Relaxed crystal structures

Ga2Ge3Bi5 (Pm), relaxed in r2SCAN+rVV10:
{"group": "Pm", "cell": {"a": 7.903, "b": 4.239, "c": 68.848, "beta": 91.13}, "sites": [["Bi", "1a", 0.554, 0, 0], ["Bi", "1a", 0.9481, 0, 0.0002], ["Ge", "1b", 0.5128, 0.5, 0.025], ["Ge", "1b", 0.9939, 0.5, 0.0253], ["Ge", "1b", 0.2569, 0.5, 0.0446], ["Ge", "1b", 0.7566, 0.5, 0.0471], ["Ge", "1a", 0.2603, 0, 0.0645], ["Ge", "1a", 0.7602, 0, 0.0663], ["Ge", "1a", 0.0182, 0, 0.0863], ["Ge", "1a", 0.5093, 0, 0.0862], ["Ge", "1b", 0.021, 0.5, 0.1058], ["Ge", "1b", 0.5131, 0.5, 0.1057], ["Ge", "1b", 0.2714, 0.5, 0.1272], ["Ge", "1b", 0.7699, 0.5, 0.126], ["Ge", "1a", 0.2753, 0, 0.1466], ["Ge", "1a", 0.7728, 0, 0.1455], ["Ge", "1a", 0.0236, 0, 0.1667], ["Ge", "1a", 0.5318, 0, 0.1672], ["Ge", "1b", 0.0263, 0.5, 0.186], ["Ge", "1b", 0.5358, 0.5, 0.1868], ["Ge", "1b", 0.2811, 0.5, 0.2063], ["Ge", "1b", 0.7886, 0.5, 0.2083], ["Ge", "1a", 0.2884, 0, 0.2254], ["Ge", "1a", 0.7895, 0, 0.2281], ["Ge", "1a", 0.0503, 0, 0.2483], ["Ge", "1a", 0.5355, 0, 0.2473], ["Ga", "1b", 0.1471, 0.5, 0.2656], ["Ga", "1b", 0.4662, 0.5, 0.2642], ["Ga", "1a", 0.4754, 0, 0.298], ["Ga", "1b", 0.9705, 0.5, 0.2994], ["Ga", "1a", 0.1642, 0, 0.2907], ["Ga", "1b", 0.6612, 0.5, 0.2939], ["Ga", "1a", 0.6582, 0, 0.3331], ["Ga", "1b", 0.1608, 0.5, 0.3329], ["Ga", "1a", 0.9624, 0, 0.324], ["Ga", "1b", 0.4678, 0.5, 0.3259], ["Ga", "1a", 0.4663, 0, 0.3681], ["Ga", "1b", 0.9622, 0.5, 0.3671], ["Ga", "1a", 0.1631, 0, 0.357], ["Ga", "1b", 0.6556, 0.5, 0.3583], ["Ga", "1a", 0.0361, 0, 0.392], ["Ga", "1b", 0.5348, 0.5, 0.3935], ["Bi", "1a", 0.3527, 0, 0.4107], ["Bi", "1b", 0.8594, 0.5, 0.4102], ["Bi", "1a", 0.7053, 0, 0.4475], ["Bi", "1b", 0.2028, 0.5, 0.4478], ["Bi", "1a", 0.0321, 0, 0.4722], ["Bi", "1b", 0.5339, 0.5, 0.4718], ["Bi", "1a", 0.3624, 0, 0.5087], ["Bi", "1b", 0.8612, 0.5, 0.5087], ["Bi", "1a", 0.6918, 0, 0.533], ["Bi", "1b", 0.1922, 0.5, 0.5328], ["Bi", "1a", 0.0144, 0, 0.5696], ["Bi", "1b", 0.5141, 0.5, 0.5696], ["Bi", "1a", 0.3452, 0, 0.5938], ["Bi", "1b", 0.8452, 0.5, 0.5938], ["Bi", "1a", 0.6647, 0, 0.6305], ["Bi", "1b", 0.1645, 0.5, 0.6305], ["Bi", "1a", -0.0041, 0, 0.6547], ["Bi", "1b", 0.4959, 0.5, 0.6546], ["Bi", "1a", 0.3144, 0, 0.6914], ["Bi", "1b", 0.8142, 0.5, 0.6914], ["Bi", "1a", 0.6457, 0, 0.7155], ["Bi", "1b", 0.1458, 0.5, 0.7155], ["Bi", "1a", 0.964, 0, 0.7522], ["Bi", "1b", 0.4638, 0.5, 0.7522], ["Bi", "1a", 0.2953, 0, 0.7764], ["Bi", "1b", 0.7955, 0.5, 0.7764], ["Bi", "1a", 0.6138, 0, 0.8131], ["Bi", "1b", 0.1136, 0.5, 0.8132], ["Bi", "1a", 0.9448, 0, 0.8373], ["Bi", "1b", 0.4455, 0.5, 0.8372], ["Bi", "1a", 0.2641, 0, 0.8739], ["Bi", "1b", 0.7635, 0.5, 0.8743], ["Bi", "1a", 0.594, 0, 0.8983], ["Bi", "1b", 0.0965, 0.5, 0.8981], ["Bi", "1a", 0.9167, 0, 0.9348], ["Bi", "1b", 0.4154, 0.5, 0.9358], ["Bi", "1a", 0.2441, 0, 0.9599], ["Bi", "1b", 0.7504, 0.5, 0.9592]]}

Ga2Ge3Bi5 (P21/m), relaxed in r2SCAN+rVV10:
{"group": "P2_1/m", "cell": {"a": 5.94, "b": 4.257, "c": 46.957, "beta": 91.58}, "sites": [["Ga", "2e", 0.0457, 0.25, 0.2803], ["Ga", "2e", 0.1505, 0.25, 0.5427], ["Ga", "2e", 0.3352, 0.25, 0.4019], ["Ga", "2e", 0.4154, 0.25, 0.7628], ["Ge", "2e", 0.0919, 0.25, 0.3592], ["Ge", "2e", 0.138, 0.25, 0.6419], ["Ge", "2e", 0.1629, 0.25, 0.7213], ["Ge", "2e", 0.3465, 0.25, 0.318], ["Ge", "2e", 0.3901, 0.25, 0.5015], ["Ge", "2e", 0.4244, 0.25, 0.6814], ["Bi", "2e", 0.1337, 0.25, 0.1697], ["Bi", "2e", 0.1227, 0.25, 0.4532], ["Bi", "2e", 0.1503, 0.25, 0.9853], ["Bi", "2e", 0.2072, 0.25, 0.8156], ["Bi", "2e", 0.3064, 0.25, 0.2316], ["Bi", "2e", 0.3864, 0.25, 0.5935], ["Bi", "2e", 0.4926, 0.25, 0.0488], ["Bi", "2e", 0.5167, 0.25, 0.8686], ["Bi", "2e", 0.7845, 0.25, 0.1043], ["Bi", "2e", 0.8525, 0.25, 0.9312]]}
